Relaxed structures from a DFT study of a neutral Zn atom on Ga's site in clean GaAs(001)-c(4×4)β

They can include metastable forms and reference structures, such as a clean host or a free molecule. Learned potentials proposed many of the starting structures, and made any amorphous part.

A slab (As62Ga47H12Zn, net moment 1 μB), relaxed in r2SCAN+rVV10 with the first 28 atoms held:
122
Lattice="11.2954 0 0 0 11.2954 0 0 0 32.5" pbc="T T F"
H 3.413 0.589 6
H 9.061 0.589 6
H 5.058 2.235 6
H 10.706 2.235 6
H 0.589 3.413 6
H 6.237 3.413 6
H 3.413 6.237 6
H 9.061 6.237 6
H 5.058 7.882 6
H 10.706 7.882 6
H 0.589 9.061 6
H 6.237 9.061 6
As 4.236 1.412 6.994
As 9.883 1.412 6.994
As 1.412 4.236 6.994
As 7.06 4.236 6.994
As 4.236 7.06 6.994
As 9.883 7.06 6.994
As 1.412 9.883 6.994
As 7.06 9.883 6.994
Ga 0 0 8.406
Ga 5.648 0 8.406
Ga 2.824 2.824 8.406
Ga 8.472 2.824 8.406
Ga 0 5.648 8.406
Ga 5.648 5.648 8.406
Ga 2.824 8.472 8.406
Ga 8.472 8.472 8.406
As 1.422 1.374 9.816
As 7.071 1.373 9.819
As 4.197 4.246 9.821
As 9.846 4.245 9.814
As 1.423 7.021 9.819
As 7.07 7.021 9.814
As 4.197 9.894 9.814
As 9.845 9.894 9.821
Ga 5.611 2.785 11.202
Ga 11.257 2.786 11.196
Ga 5.609 8.434 11.192
Ga 11.259 8.433 11.202
Ga 2.748 5.574 11.269
Ga 8.398 5.573 11.256
Ga 2.75 11.221 11.26
Ga 8.397 11.223 11.269
As 4.189 1.361 12.621
As 9.839 1.373 12.623
As 4.194 7.02 12.619
As 9.835 7.009 12.618
As 1.339 4.169 12.666
As 6.999 4.174 12.662
As 1.351 9.819 12.664
As 6.988 9.813 12.663
Ga 2.775 2.758 14.05
Ga 5.594 5.61 14.049
Ga 8.42 8.403 14.049
Ga 8.434 2.776 14.059
Ga 11.222 5.597 14.059
Ga 2.789 8.416 14.058
Ga 5.581 11.241 14.058
Ga 11.239 11.255 14.05
As 7.009 1.358 15.448
As 4.184 4.188 15.442
As 1.36 7.004 15.448
As 9.826 9.829 15.442
As 1.359 1.359 15.47
As 9.822 4.192 15.497
As 7.01 7.004 15.479
As 4.181 9.832 15.494
Ga 2.763 5.583 16.85
Ga 8.423 11.243 16.849
Ga 5.593 2.771 16.85
Ga 11.248 2.77 16.899
Ga 8.404 5.602 16.922
Ga 5.606 8.412 16.906
Ga 11.247 8.425 16.85
Ga 2.759 11.247 16.901
As 9.83 1.327 18.282
As 4.176 1.394 18.283
As 1.389 4.182 18.289
As 6.982 4.154 18.299
As 4.151 6.985 18.279
As 9.858 7.03 18.292
As 1.322 9.836 18.289
As 7.028 9.861 18.286
Ga 8.424 2.74 19.691
Ga 2.769 2.776 19.75
Ga 5.518 5.528 19.699
Ga 11.269 5.591 19.691
Ga 2.741 8.415 19.674
Ga 8.487 8.491 19.699
Ga 11.234 11.246 19.75
Ga 5.595 11.274 19.674
As 7 7.012 20.908
As 9.893 4.119 21.03
As 4.1 9.912 21.022
As 1.371 1.346 21.141
As 6.984 1.372 21.137
As 1.344 7.028 21.137
As 4.144 4.15 21.253
As 9.862 9.868 21.253
Zn 8.43 5.582 22.157
Ga 5.583 8.431 22.179
Ga 11.249 2.765 22.54
Ga 8.484 0.13 22.614
Ga 2.585 5.527 22.614
Ga 2.764 11.247 22.597
Ga 5.494 2.592 22.666
Ga 0.125 8.519 22.666
As 7.046 4.329 23.692
As 9.683 6.966 23.691
As 4.301 7.082 23.737
As 6.93 9.711 23.739
As 9.87 1.482 24.123
As 1.235 4.142 24.125
As 4.083 1.273 24.182
As 1.443 9.929 24.183
As 8.768 3.392 25.197
As 10.62 5.244 25.197
As 6.087 6.093 25.164
As 7.918 7.924 25.164
As 3.367 8.809 25.259
As 5.202 10.645 25.259

A slab (As62Ga47H12Zn, net moment 1 μB), relaxed in r2SCAN+rVV10 with the first 28 atoms held:
122
Lattice="11.2954 0 0 0 11.2954 0 0 0 32.5" pbc="T T F"
H 3.413 0.589 6
H 9.061 0.589 6
H 5.058 2.235 6
H 10.706 2.235 6
H 0.589 3.413 6
H 6.237 3.413 6
H 3.413 6.237 6
H 9.061 6.237 6
H 5.058 7.882 6
H 10.706 7.882 6
H 0.589 9.061 6
H 6.237 9.061 6
As 4.236 1.412 6.994
As 9.883 1.412 6.994
As 1.412 4.236 6.994
As 7.06 4.236 6.994
As 4.236 7.06 6.994
As 9.883 7.06 6.994
As 1.412 9.883 6.994
As 7.06 9.883 6.994
Ga 0 0 8.406
Ga 5.648 0 8.406
Ga 2.824 2.824 8.406
Ga 8.472 2.824 8.406
Ga 0 5.648 8.406
Ga 5.648 5.648 8.406
Ga 2.824 8.472 8.406
Ga 8.472 8.472 8.406
As 1.423 1.373 9.816
As 7.071 1.373 9.819
As 4.196 4.247 9.821
As 9.845 4.246 9.814
As 1.423 7.021 9.819
As 7.07 7.021 9.814
As 4.197 9.894 9.814
As 9.845 9.895 9.821
Ga 5.61 2.784 11.201
Ga 11.257 2.786 11.194
Ga 5.61 8.434 11.191
Ga 11.259 8.433 11.202
Ga 2.748 5.574 11.269
Ga 8.396 5.572 11.257
Ga 2.75 11.22 11.26
Ga 8.397 11.222 11.269
As 4.19 1.361 12.619
As 9.84 1.373 12.622
As 4.195 7.019 12.619
As 9.834 7.009 12.617
As 1.338 4.167 12.666
As 6.997 4.172 12.663
As 1.351 9.818 12.666
As 6.988 9.812 12.663
Ga 2.775 2.756 14.048
Ga 8.422 8.403 14.049
Ga 11.24 11.256 14.05
Ga 8.432 2.773 14.058
Ga 5.59 5.607 14.05
Ga 11.221 5.597 14.057
Ga 2.791 8.416 14.058
Ga 5.581 11.242 14.057
As 7.01 1.355 15.448
As 4.18 4.183 15.444
As 1.361 7.001 15.446
As 9.826 9.832 15.443
As 1.364 1.355 15.473
As 9.822 4.189 15.496
As 7.011 7.001 15.475
As 4.182 9.834 15.493
Ga 5.591 2.767 16.849
Ga 11.252 8.428 16.844
Ga 11.252 2.768 16.894
Ga 2.755 5.576 16.851
Ga 8.4 5.598 16.918
Ga 5.608 8.414 16.897
Ga 2.765 11.247 16.909
Ga 8.422 11.243 16.854
As 9.835 1.328 18.283
As 4.186 1.388 18.294
As 1.387 4.171 18.299
As 6.976 4.15 18.297
As 4.156 6.982 18.264
As 9.862 7.032 18.281
As 1.327 9.831 18.296
As 7.029 9.855 18.29
Ga 8.408 2.726 19.684
Ga 5.49 5.514 19.689
Ga 11.262 5.595 19.681
Ga 2.742 8.393 19.666
Ga 8.502 8.497 19.69
Ga 5.618 11.282 19.691
Ga 2.793 2.78 19.761
Ga 11.235 11.243 19.75
As 7.014 6.994 20.886
As 9.888 4.113 21.032
As 4.13 9.873 21.018
As 1.354 1.363 21.142
As 1.352 7.01 21.142
As 6.997 1.365 21.158
As 4.152 4.157 21.258
As 9.862 9.866 21.269
Ga 8.42 5.585 22.233
Ga 5.608 8.41 22.218
Ga 8.527 0.185 22.629
Zn 5.61 2.736 22.609
Ga 11.247 2.772 22.592
Ga 2.58 5.485 22.607
Ga 0.131 8.504 22.642
Ga 2.667 11.153 22.551
As 9.731 6.939 23.75
As 4.334 7.032 23.745
As 7.105 4.328 23.814
As 6.986 9.693 23.756
As 4.327 1.044 23.883
As 9.931 1.459 24.192
As 1.296 4.093 24.161
As 1.431 9.871 24.213
As 6.139 6.125 25.225
As 7.966 7.921 25.212
As 8.857 3.407 25.298
As 10.694 5.227 25.271
As 3.366 8.728 25.259
As 5.192 10.556 25.253

A slab (As62Ga47H12Zn, net moment 1 μB), relaxed in r2SCAN+rVV10 with the first 28 atoms held:
122
Lattice="11.2954 0 0 0 11.2954 0 0 0 32.5" pbc="T T F"
H 3.413 0.589 6
H 9.061 0.589 6
H 5.058 2.235 6
H 10.706 2.235 6
H 0.589 3.413 6
H 6.237 3.413 6
H 3.413 6.237 6
H 9.061 6.237 6
H 5.058 7.882 6
H 10.706 7.882 6
H 0.589 9.061 6
H 6.237 9.061 6
As 4.236 1.412 6.994
As 9.883 1.412 6.994
As 1.412 4.236 6.994
As 7.06 4.236 6.994
As 4.236 7.06 6.994
As 9.883 7.06 6.994
As 1.412 9.883 6.994
As 7.06 9.883 6.994
Ga 0 0 8.406
Ga 5.648 0 8.406
Ga 2.824 2.824 8.406
Ga 8.472 2.824 8.406
Ga 0 5.648 8.406
Ga 5.648 5.648 8.406
Ga 2.824 8.472 8.406
Ga 8.472 8.472 8.406
As 1.422 1.374 9.816
As 7.071 1.373 9.819
As 4.197 4.246 9.821
As 9.845 4.246 9.814
As 1.423 7.021 9.819
As 7.07 7.021 9.814
As 4.197 9.894 9.815
As 9.845 9.894 9.821
Ga 5.61 2.784 11.202
Ga 11.256 2.787 11.195
Ga 5.61 8.434 11.192
Ga 11.26 8.433 11.202
Ga 2.748 5.574 11.269
Ga 8.397 5.574 11.257
Ga 2.75 11.221 11.26
Ga 8.397 11.222 11.269
As 4.189 1.36 12.622
As 9.84 1.373 12.622
As 4.195 7.019 12.619
As 9.835 7.01 12.618
As 1.339 4.168 12.666
As 6.998 4.173 12.661
As 1.352 9.818 12.665
As 6.989 9.813 12.663
Ga 5.592 5.607 14.05
Ga 8.423 8.405 14.05
Ga 2.773 2.756 14.051
Ga 8.431 2.774 14.058
Ga 11.223 5.598 14.058
Ga 2.792 8.417 14.058
Ga 5.579 11.238 14.059
Ga 11.24 11.256 14.05
As 7.006 1.357 15.446
As 4.18 4.186 15.445
As 1.36 7.006 15.446
As 9.827 9.833 15.445
As 1.367 1.351 15.474
As 9.825 4.188 15.494
As 7.01 7.002 15.475
As 4.184 9.828 15.497
Ga 5.583 2.761 16.85
Ga 11.253 2.764 16.894
Ga 2.759 5.585 16.85
Ga 8.404 5.601 16.911
Ga 5.609 8.407 16.907
Ga 11.256 8.434 16.851
Ga 2.766 11.24 16.913
Ga 8.421 11.247 16.85
As 9.837 1.322 18.281
As 4.181 1.383 18.299
As 1.394 4.174 18.287
As 6.978 4.15 18.285
As 4.152 6.982 18.283
As 9.861 7.033 18.278
As 1.333 9.83 18.306
As 7.03 9.859 18.289
Ga 8.419 2.74 19.666
Ga 5.504 5.51 19.687
Ga 11.269 5.593 19.666
Ga 2.761 8.418 19.7
Ga 8.504 8.505 19.687
Ga 5.59 11.253 19.699
Ga 2.757 2.754 19.76
Ga 11.255 11.257 19.761
As 7.006 7.006 20.884
As 9.891 4.12 21.016
As 7.026 1.346 21.131
As 1.37 6.984 21.131
As 4.099 9.912 21.074
As 1.35 1.366 21.16
As 4.155 4.129 21.254
As 9.881 9.857 21.254
Ga 8.419 5.589 22.194
Ga 5.584 8.43 22.197
Zn 2.74 -0.001 22.588
Ga 8.54 0.141 22.636
Ga 5.542 2.583 22.634
Ga 11.242 2.77 22.568
Ga 2.575 5.468 22.635
Ga 0.13 8.466 22.631
As 7.092 4.301 23.744
As 9.71 6.918 23.743
As 4.316 7.032 23.736
As 6.976 9.698 23.739
As 4.175 1.243 24.131
As 1.486 9.838 24.11
As 9.936 1.445 24.172
As 1.27 4.075 24.173
As 6.115 6.084 25.185
As 7.93 7.899 25.185
As 3.368 8.78 25.213
As 5.231 10.646 25.22
As 8.816 3.365 25.263
As 10.649 5.198 25.263

A slab (As62Ga47H12Zn, net moment 0.9 μB), relaxed in r2SCAN+rVV10 with the first 28 atoms held:
122
Lattice="11.2954 0 0 0 11.2954 0 0 0 32.5" pbc="T T F"
H 3.413 0.589 6
H 9.061 0.589 6
H 5.058 2.235 6
H 10.706 2.235 6
H 0.589 3.413 6
H 6.237 3.413 6
H 3.413 6.237 6
H 9.061 6.237 6
H 5.058 7.882 6
H 10.706 7.882 6
H 0.589 9.061 6
H 6.237 9.061 6
As 4.236 1.412 6.994
As 9.883 1.412 6.994
As 1.412 4.236 6.994
As 7.06 4.236 6.994
As 4.236 7.06 6.994
As 9.883 7.06 6.994
As 1.412 9.883 6.994
As 7.06 9.883 6.994
Ga 0 0 8.406
Ga 5.648 0 8.406
Ga 2.824 2.824 8.406
Ga 8.472 2.824 8.406
Ga 0 5.648 8.406
Ga 5.648 5.648 8.406
Ga 2.824 8.472 8.406
Ga 8.472 8.472 8.406
As 1.421 1.375 9.816
As 7.071 1.375 9.817
As 4.198 4.245 9.821
As 9.846 4.245 9.814
As 1.422 7.023 9.818
As 7.069 7.023 9.814
As 4.198 9.894 9.813
As 9.847 9.893 9.822
Ga 5.616 2.788 11.206
Ga 11.258 2.788 11.199
Ga 5.612 8.438 11.195
Ga 11.262 8.434 11.207
Ga 2.751 5.578 11.269
Ga 8.401 5.576 11.258
Ga 2.755 11.225 11.26
Ga 8.403 11.229 11.269
As 4.195 1.364 12.621
As 9.841 1.378 12.627
As 4.197 7.024 12.619
As 9.838 7.01 12.619
As 1.339 4.174 12.664
As 7.001 4.178 12.665
As 1.356 9.823 12.664
As 6.991 9.821 12.66
Ga 2.778 2.761 14.046
Ga 8.425 8.41 14.046
Ga 8.435 2.78 14.07
Ga 5.594 5.614 14.056
Ga 11.22 5.596 14.067
Ga 2.793 8.42 14.062
Ga 5.589 11.249 14.065
Ga 11.245 11.259 14.056
As 4.178 4.193 15.441
As 1.362 7.008 15.446
As 9.826 9.834 15.439
As 1.368 1.367 15.468
As 7.012 1.363 15.459
As 9.822 4.194 15.507
As 7.012 7.017 15.473
As 4.185 9.839 15.495
Ga 11.25 8.431 16.847
Ga 11.24 2.749 16.909
Ga 5.596 2.789 16.858
Ga 2.759 5.585 16.858
Ga 8.38 5.598 16.927
Ga 5.611 8.421 16.909
Ga 2.765 11.256 16.907
Ga 8.448 11.26 16.865
As 4.184 1.4 18.291
As 9.818 1.354 18.299
As 1.377 4.186 18.293
As 6.983 4.153 18.302
As 4.146 6.998 18.28
As 9.856 7.036 18.279
As 1.324 9.841 18.289
As 7.026 9.879 18.289
Zn 8.387 2.727 19.677
Ga 2.763 2.777 19.749
Ga 5.508 5.505 19.662
Ga 11.259 5.604 19.697
Ga 2.74 8.426 19.675
Ga 8.496 8.505 19.682
Ga 5.599 11.284 19.704
Ga 11.222 11.262 19.722
As 6.993 7.011 20.877
As 9.872 4.12 20.996
As 4.099 9.908 21.031
As 1.346 1.361 21.137
As 6.988 1.387 21.142
As 1.349 7.032 21.133
As 9.849 9.887 21.247
As 4.141 4.152 21.256
Ga 8.417 5.578 22.189
Ga 5.582 8.427 22.197
Ga 11.225 2.783 22.549
Ga 8.462 0.149 22.617
Ga 5.461 2.538 22.642
Ga 2.572 5.516 22.619
Ga 0.121 8.535 22.628
Ga 2.744 11.254 22.594
As 7.032 4.307 23.728
As 9.675 6.968 23.733
As 4.288 7.076 23.736
As 6.922 9.711 23.751
As 9.875 1.479 24.13
As 1.235 4.131 24.142
As 4.05 1.276 24.205
As 1.42 9.923 24.179
As 8.783 3.391 25.235
As 10.618 5.231 25.232
As 6.075 6.097 25.179
As 7.886 7.917 25.19
As 3.347 8.8 25.254
As 5.178 10.635 25.262

A slab (As62Ga47H12Zn, net moment 0.7 μB), relaxed in r2SCAN+rVV10 with the first 28 atoms held:
122
Lattice="11.2954 0 0 0 11.2954 0 0 0 32.5" pbc="T T F"
H 3.413 0.589 6
H 9.061 0.589 6
H 5.058 2.235 6
H 10.706 2.235 6
H 0.589 3.413 6
H 6.237 3.413 6
H 3.413 6.237 6
H 9.061 6.237 6
H 5.058 7.882 6
H 10.706 7.882 6
H 0.589 9.061 6
H 6.237 9.061 6
As 4.236 1.412 6.994
As 9.883 1.412 6.994
As 1.412 4.236 6.994
As 7.06 4.236 6.994
As 4.236 7.06 6.994
As 9.883 7.06 6.994
As 1.412 9.883 6.994
As 7.06 9.883 6.994
Ga 0 0 8.406
Ga 5.648 0 8.406
Ga 2.824 2.824 8.406
Ga 8.472 2.824 8.406
Ga 0 5.648 8.406
Ga 5.648 5.648 8.406
Ga 2.824 8.472 8.406
Ga 8.472 8.472 8.406
As 1.421 1.376 9.816
As 7.069 1.375 9.819
As 4.198 4.244 9.82
As 9.847 4.245 9.815
As 1.421 7.023 9.819
As 7.068 7.023 9.814
As 4.199 9.893 9.815
As 9.847 9.892 9.821
Ga 5.612 2.786 11.207
Ga 11.262 2.792 11.199
Ga 5.613 8.437 11.196
Ga 11.263 8.438 11.207
Ga 2.752 5.577 11.269
Ga 8.402 5.58 11.257
Ga 2.757 11.229 11.26
Ga 8.403 11.228 11.269
As 4.193 1.364 12.628
As 9.847 1.377 12.623
As 4.199 7.019 12.62
As 9.838 7.014 12.622
As 1.344 4.173 12.67
As 6.999 4.179 12.661
As 1.357 9.826 12.664
As 6.994 9.817 12.663
Ga 2.779 2.763 14.062
Ga 8.439 2.782 14.055
Ga 5.593 5.609 14.058
Ga 11.227 5.604 14.065
Ga 2.797 8.423 14.055
Ga 8.427 8.411 14.056
Ga 5.589 11.242 14.065
Ga 11.251 11.267 14.058
As 7.022 1.363 15.444
As 1.369 7.015 15.444
As 9.835 9.84 15.447
As 1.37 1.362 15.487
As 4.185 4.19 15.458
As 9.824 4.192 15.494
As 7.013 7.006 15.48
As 4.188 9.828 15.494
Ga 5.586 2.745 16.856
Ga 11.267 2.798 16.911
Ga 2.74 5.58 16.864
Ga 8.407 5.604 16.92
Ga 5.61 8.411 16.913
Ga 11.262 8.439 16.852
Ga 2.794 11.26 16.918
Ga 8.434 11.257 16.859
As 9.852 1.336 18.292
As 4.175 1.408 18.302
As 1.411 4.169 18.309
As 6.977 4.152 18.292
As 4.157 6.976 18.286
As 9.866 7.041 18.282
As 1.336 9.846 18.298
As 7.042 9.861 18.288
Ga 8.42 2.746 19.679
Ga 5.498 5.498 19.711
Ga 11.283 5.592 19.651
Ga 2.749 8.414 19.68
Ga 8.512 8.507 19.688
Ga 5.595 11.285 19.652
Zn 2.788 2.78 19.755
Ga 11.262 11.261 19.777
As 7.015 7.009 20.878
As 9.915 4.114 21.025
As 4.12 9.91 21.024
As 1.38 1.376 21.142
As 7.006 1.361 21.135
As 1.367 6.997 21.135
As 4.148 4.143 21.265
As 9.873 9.869 21.26
Ga 8.428 5.585 22.193
Ga 5.592 8.425 22.194
Ga 8.519 0.156 22.634
Ga 5.495 2.594 22.629
Ga 11.264 2.74 22.582
Ga 2.595 5.483 22.631
Ga 0.156 8.51 22.631
Ga 2.745 11.263 22.579
As 7.08 4.304 23.746
As 9.717 6.946 23.73
As 4.313 7.068 23.742
As 6.957 9.71 23.731
As 4.113 1.26 24.163
As 9.908 1.46 24.182
As 1.269 4.1 24.168
As 1.472 9.894 24.174
As 6.113 6.106 25.177
As 7.929 7.921 25.172
As 5.227 10.641 25.249
As 8.813 3.394 25.265
As 10.65 5.221 25.252
As 3.401 8.802 25.26

A slab (As62Ga47H12Zn), relaxed in r2SCAN+rVV10 with the first 28 atoms held:
122
Lattice="11.2954 0 0 0 11.2954 0 0 0 32.5" pbc="T T F"
H 3.413 0.589 6
H 9.061 0.589 6
H 5.058 2.235 6
H 10.706 2.235 6
H 0.589 3.413 6
H 6.237 3.413 6
H 3.413 6.237 6
H 9.061 6.237 6
H 5.058 7.882 6
H 10.706 7.882 6
H 0.589 9.061 6
H 6.237 9.061 6
As 4.236 1.412 6.994
As 9.883 1.412 6.994
As 1.412 4.236 6.994
As 7.06 4.236 6.994
As 4.236 7.06 6.994
As 9.883 7.06 6.994
As 1.412 9.883 6.994
As 7.06 9.883 6.994
Ga 0 0 8.406
Ga 5.648 0 8.406
Ga 2.824 2.824 8.406
Ga 8.472 2.824 8.406
Ga 0 5.648 8.406
Ga 5.648 5.648 8.406
Ga 2.824 8.472 8.406
Ga 8.472 8.472 8.406
As 1.422 1.375 9.815
As 7.068 1.376 9.821
As 4.199 4.244 9.823
As 9.845 4.245 9.813
As 1.419 7.025 9.82
As 7.069 7.022 9.813
As 4.199 9.895 9.813
As 9.848 9.89 9.822
Ga 5.616 2.79 11.217
Ga 11.262 2.793 11.194
Ga 5.616 8.44 11.191
Ga 11.265 8.439 11.212
Ga 2.756 5.585 11.271
Ga 8.401 5.578 11.261
Ga 2.764 11.234 11.264
Ga 8.407 11.23 11.271
As 4.196 1.368 12.637
As 9.853 1.381 12.62
As 4.202 7.032 12.618
As 9.837 7.014 12.625
As 1.339 4.175 12.66
As 7.004 4.18 12.673
As 1.362 9.829 12.668
As 6.994 9.814 12.658
Ga 2.789 2.792 14.062
Ga 8.433 2.758 14.069
Ga 5.575 5.608 14.062
Ga 11.228 5.601 14.066
Ga 2.803 8.429 14.066
Ga 8.424 8.411 14.059
Ga 5.615 11.257 14.071
Ga 11.252 11.268 14.057
As 9.837 9.84 15.447
As 1.378 1.369 15.48
As 7.007 1.378 15.46
As 4.199 4.185 15.458
As 9.823 4.194 15.502
As 1.367 7.015 15.45
As 7.013 7.003 15.484
As 4.193 9.849 15.503
Zn 5.592 2.77 16.837
Ga 2.777 5.579 16.832
Ga 11.258 8.436 16.846
Ga 8.419 11.267 16.831
Ga 11.257 2.777 16.904
Ga 8.398 5.595 16.94
Ga 5.613 8.418 16.912
Ga 2.782 11.268 16.933
As 9.831 1.339 18.292
As 4.199 1.418 18.288
As 6.973 4.14 18.283
As 1.404 4.186 18.299
As 4.158 6.98 18.284
As 9.871 7.044 18.285
As 1.329 9.839 18.3
As 7.035 9.881 18.288
Ga 8.407 2.769 19.677
Ga 5.533 5.504 19.68
Ga 11.275 5.602 19.681
Ga 2.751 8.413 19.681
Ga 8.502 8.513 19.684
Ga 5.579 11.286 19.674
Ga 2.782 2.75 19.753
Ga 11.241 11.256 19.755
As 7.008 7.02 20.884
As 9.908 4.121 21.039
As 4.118 9.898 21.037
As 7.008 1.365 21.143
As 1.363 7.01 21.15
As 1.354 1.365 21.163
As 4.149 4.152 21.261
As 9.866 9.876 21.266
Ga 8.418 5.595 22.201
Ga 5.593 8.424 22.212
Ga 8.514 0.157 22.648
Ga 5.491 2.57 22.643
Ga 11.246 2.768 22.607
Ga 2.572 5.49 22.65
Ga 0.147 8.523 22.646
Ga 2.765 11.248 22.595
As 7.064 4.311 23.743
As 9.703 6.951 23.743
As 4.307 7.067 23.747
As 6.943 9.714 23.751
As 4.092 1.27 24.187
As 9.909 1.459 24.193
As 1.266 4.102 24.197
As 1.451 9.918 24.188
As 6.102 6.104 25.193
As 7.914 7.918 25.192
As 8.796 3.394 25.268
As 10.63 5.224 25.267
As 3.38 8.8 25.266
As 5.209 10.636 25.27

A slab (As62Ga47H12Zn), relaxed in r2SCAN+rVV10 with the first 28 atoms held:
122
Lattice="11.2954 0 0 0 11.2954 0 0 0 32.5" pbc="T T F"
H 3.413 0.589 6
H 9.061 0.589 6
H 5.058 2.235 6
H 10.706 2.235 6
H 0.589 3.413 6
H 6.237 3.413 6
H 3.413 6.237 6
H 9.061 6.237 6
H 5.058 7.882 6
H 10.706 7.882 6
H 0.589 9.061 6
H 6.237 9.061 6
As 4.236 1.412 6.994
As 9.883 1.412 6.994
As 1.412 4.236 6.994
As 7.06 4.236 6.994
As 4.236 7.06 6.994
As 9.883 7.06 6.994
As 1.412 9.883 6.994
As 7.06 9.883 6.994
Ga 0 0 8.406
Ga 5.648 0 8.406
Ga 2.824 2.824 8.406
Ga 8.472 2.824 8.406
Ga 0 5.648 8.406
Ga 5.648 5.648 8.406
Ga 2.824 8.472 8.406
Ga 8.472 8.472 8.406
As 1.42 1.376 9.818
As 7.065 1.377 9.818
As 4.201 4.241 9.821
As 9.847 4.245 9.814
As 1.419 7.026 9.818
As 7.068 7.024 9.814
As 4.199 9.892 9.816
As 9.85 9.89 9.821
Ga 5.61 2.784 11.215
Ga 11.261 2.794 11.203
Ga 5.617 8.439 11.2
Ga 11.271 8.444 11.215
Ga 2.758 5.583 11.262
Ga 8.406 5.583 11.258
Ga 2.759 11.229 11.267
Ga 8.406 11.232 11.262
As 4.193 1.364 12.638
As 9.84 1.379 12.621
As 4.2 7.02 12.618
As 9.841 7.018 12.625
As 1.348 4.182 12.661
As 7.003 4.18 12.664
As 1.361 9.828 12.678
As 7.002 9.822 12.659
Ga 2.756 2.757 14.064
Ga 8.438 2.781 14.066
Ga 5.598 5.614 14.057
Ga 11.236 5.609 14.066
Ga 2.825 8.435 14.072
Ga 8.433 8.419 14.058
Ga 5.58 11.221 14.073
Ga 11.259 11.291 14.064
As 4.185 4.187 15.449
As 9.843 9.846 15.448
As 1.382 1.352 15.491
As 7.008 1.364 15.452
As 9.83 4.2 15.501
As 1.372 7.022 15.452
As 7.021 7.01 15.483
As 4.177 9.852 15.514
Ga 5.584 2.764 16.87
Ga 11.271 2.766 16.881
Ga 2.768 5.593 16.857
Ga 8.414 5.611 16.92
Ga 5.604 8.432 16.887
Ga 11.271 8.451 16.869
Zn 2.772 11.255 16.915
Ga 8.432 11.258 16.856
As 9.849 1.338 18.293
As 4.178 1.394 18.291
As 1.398 4.182 18.3
As 6.987 4.162 18.295
As 4.156 6.999 18.284
As 9.87 7.043 18.287
As 1.342 9.854 18.297
As 7.032 9.874 18.289
Ga 5.6 0.009 19.676
Ga 8.423 2.746 19.684
Ga 5.509 5.524 19.69
Ga 11.28 5.607 19.684
Ga 2.727 8.427 19.677
Ga 8.507 8.517 19.689
Ga 2.803 2.772 19.754
Ga 11.255 11.229 19.753
As 7.01 7.02 20.883
As 9.905 4.126 21.035
As 4.121 9.909 21.021
As 1.365 1.369 21.147
As 7.021 1.366 21.16
As 1.367 7.009 21.16
As 4.151 4.165 21.278
As 9.864 9.879 21.277
Ga 8.42 5.6 22.206
Ga 5.592 8.434 22.203
Ga 11.257 2.77 22.598
Ga 2.771 11.254 22.587
Ga 8.525 0.157 22.666
Ga 5.498 2.577 22.652
Ga 2.572 5.499 22.667
Ga 0.152 8.528 22.651
As 7.069 4.317 23.749
As 9.707 6.954 23.746
As 4.309 7.081 23.748
As 6.943 9.717 23.75
As 4.094 1.274 24.186
As 9.925 1.465 24.197
As 1.266 4.099 24.2
As 1.456 9.931 24.185
As 6.102 6.112 25.195
As 7.914 7.923 25.194
As 8.804 3.395 25.272
As 10.632 5.226 25.272
As 3.383 8.812 25.27
As 5.213 10.643 25.272
